Relaxed crystal structures

LaCo9Ge4 (I4/mcm), relaxed in r2SCAN:
{"group": "I4/mcm", "cell": {"a": 7.914, "c": 11.944}, "sites": [["La", "4a", 0, 0, 0.25], ["Co", "16k", 0.0624, 0.1982, 0], ["Co", "16l", 0.618, 0.118, 0.1753], ["Co", "4d", 0, 0.5, 0], ["Ge", "16l", 0.1755, 0.6755, 0.1288]]}

Sc2Co3Ge (P63/mmc), relaxed in r2SCAN:
{"group": "P6_3/mmc", "cell": {"a": 4.947, "c": 8.168}, "sites": [["Sc", "4f", "1/3", "2/3", 0.069], ["Co", "6h", 0.826, 0.652, 0.25], ["Ge", "2a", 0, 0, 0]]}

Mg2Co3Ge (P63/mmc), relaxed in r2SCAN:
{"group": "P6_3/mmc", "cell": {"a": 4.912, "c": 7.908}, "sites": [["Mg", "4f", "1/3", "2/3", 0.0659], ["Co", "6h", 0.8268, 0.6536, 0.25], ["Ge", "2a", 0, 0, 0]]}

WCo6Ge (Fm-3m), relaxed in r2SCAN:
{"group": "Fm-3m", "cell": {"a": 7.139}, "sites": [["Co", "24d", 0, 0.25, 0.25], ["Ge", "4b", 0.5, 0.5, 0.5], ["W", "4a", 0, 0, 0]]}

Ti4Co7Ge (P-3m1), relaxed in r2SCAN:
{"group": "P-3m1", "cell": {"a": 4.739, "c": 7.822}, "sites": [["Ti", "2d", "1/3", "2/3", 0.0767], ["Ti", "2d", "1/3", "2/3", 0.4425], ["Co", "6i", 0.8285, 0.1715, 0.2536], ["Co", "1b", 0, 0, 0.5], ["Ge", "1a", 0, 0, 0]]}

Co3Rh4Ge (I4/mmm), relaxed in r2SCAN:
{"group": "I4/mmm", "cell": {"a": 5.778, "c": 6.28}, "sites": [["Ge", "2a", 0, 0, 0], ["Co", "2b", 0, 0, 0.5], ["Co", "4c", 0, 0.5, 0], ["Rh", "8f", 0.25, 0.25, 0.25]]}

Co3Rh4Ge (I4/mmm), no spin, relaxed in r2SCAN:
{"group": "I4/mmm", "cell": {"a": 5.302, "c": 7.047}, "sites": [["Ge", "2a", 0, 0, 0], ["Co", "2b", 0, 0, 0.5], ["Co", "4c", 0, 0.5, 0], ["Rh", "8f", 0.25, 0.25, 0.25]]}

Co5Rh6Ge (P-3m1), relaxed in r2SCAN:
{"group": "P-3m1", "cell": {"a": 5.292, "c": 6.333}, "sites": [["Ge", "1a", 0, 0, 0], ["Co", "3e", 0.5, 0, 0], ["Co", "2d", "1/3", "2/3", 0.3284], ["Rh", "6i", 0.8311, 0.1689, 0.3248]]}

Mg4Co7Ge (P-3m1), relaxed in r2SCAN:
{"group": "P-3m1", "cell": {"a": 4.887, "c": 7.833}, "sites": [["Mg", "2d", "1/3", "2/3", 0.0666], ["Mg", "2d", "1/3", "2/3", 0.4375], ["Co", "6i", 0.8285, 0.1715, 0.252], ["Co", "1b", 0, 0, 0.5], ["Ge", "1a", 0, 0, 0]]}

Mg4Co7Ge (Amm2), relaxed in r2SCAN:
{"group": "Amm2", "cell": {"a": 7.979, "b": 4.827, "c": 8.429}, "sites": [["Mg", "4c", 0.1946, 0, 0.3333], ["Mg", "4c", 0.3167, 0, 0.6616], ["Co", "4c", 0.2515, 0, 0.003], ["Co", "4d", 0, 0.2476, 0.5816], ["Co", "4e", 0.5, 0.2474, 0.4134], ["Co", "2b", 0.5, 0, 0.1661], ["Ge", "2a", 0, 0, 0.8296]]}
